Relaxed structures: P63/mmc BN(0001) on R-3m Bi2Te2Se(0001)

3 cells of BN(0001) on 1 of Bi2Te2Se(0001), with [01-10] along [1-210]; the film is strained by −0.6% and −0.6% in the plane and +0.0% along its normal. The learned potential PET-MAD placed the film on the substrate, for up to three pairs of terminations. DFT then relaxed up to 6 Å on each side of the interface, with the rest of the substrate held and the rest of the film rigid, and the same atoms of each slab alone.

The interface (18 B, 6 Bi, 18 N, 3 Se and 6 Te atoms), relaxed in r2SCAN+rVV10:
51
Lattice="4.3063 0 0 -2.1532 3.7294 0 0 0 61.44" pbc="T T F"
Te 0.008 0.005 6.799
Bi 2.159 1.248 8.554
Se 0.005 2.49 10.405
Bi 0 0 12.241
Te 2.153 1.243 14
Te 0 2.486 17.104
Bi 0 0 18.863
Se 2.153 1.243 20.71
Bi 0 2.486 22.556
Te 0 0 24.315
Te 2.153 1.243 27.419
Bi 0 2.486 29.178
Se 4.303 0.003 31.017
Bi 2.161 1.24 32.855
Te 0.001 2.488 34.604
N 1.341 0.291 38.093
B 2.777 0.291 38.101
N -0.812 1.533 38.106
B 0.623 1.534 38.101
B -1.53 2.777 38.101
N 1.341 2.777 38.106
B 1.349 0.286 41.395
N 2.784 0.285 41.394
B -0.804 1.529 41.395
N 0.631 1.529 41.394
N -1.522 2.772 41.394
B 1.349 2.772 41.395
N 1.346 0.269 44.645
B 2.781 0.269 44.645
N -0.807 1.512 44.645
B 0.628 1.512 44.645
B -1.525 2.755 44.645
N 1.346 2.755 44.645
B 1.346 0.269 47.881
N 2.781 0.269 47.881
B -0.807 1.512 47.881
N 0.628 1.512 47.881
N -1.525 2.755 47.881
B 1.346 2.755 47.881
N 1.347 0.257 51.218
B 2.783 0.258 51.217
N -0.806 1.501 51.218
B 0.63 1.501 51.217
B -1.524 2.744 51.217
N 1.347 2.744 51.218
B 1.353 0.263 54.553
N 2.788 0.263 54.552
B -0.8 1.506 54.553
N 0.635 1.506 54.552
N -1.518 2.749 54.552
B 1.353 2.749 54.553

The strained slab of P63/mmc BN(0001) alone (18 B and 18 N atoms), relaxed in r2SCAN+rVV10:
36
Lattice="4.3063 0 0 -2.1532 3.7294 0 0 0 30.24" pbc="T T F"
N 1.362 0.267 6.831
B 2.798 0.267 6.83
N -0.792 1.51 6.831
B 0.644 1.51 6.83
B -1.509 2.753 6.83
N 1.362 2.753 6.831
B 1.35 0.27 10.155
N 2.786 0.27 10.154
B -0.803 1.513 10.155
N 0.632 1.513 10.154
N -1.521 2.756 10.154
B 1.35 2.756 10.155
N 1.351 0.275 13.502
B 2.786 0.275 13.502
N -0.802 1.518 13.502
B 0.633 1.518 13.502
B -1.52 2.761 13.502
N 1.351 2.761 13.502
B 1.351 0.275 16.738
N 2.786 0.275 16.738
B -0.802 1.518 16.738
N 0.633 1.518 16.738
N -1.52 2.761 16.738
B 1.351 2.761 16.738
N 1.352 0.263 20.075
B 2.788 0.263 20.074
N -0.801 1.506 20.075
B 0.635 1.506 20.074
B -1.518 2.75 20.074
N 1.352 2.749 20.075
B 1.358 0.269 23.41
N 2.793 0.269 23.409
B -0.795 1.512 23.41
N 0.64 1.512 23.409
N -1.513 2.755 23.409
B 1.358 2.755 23.41
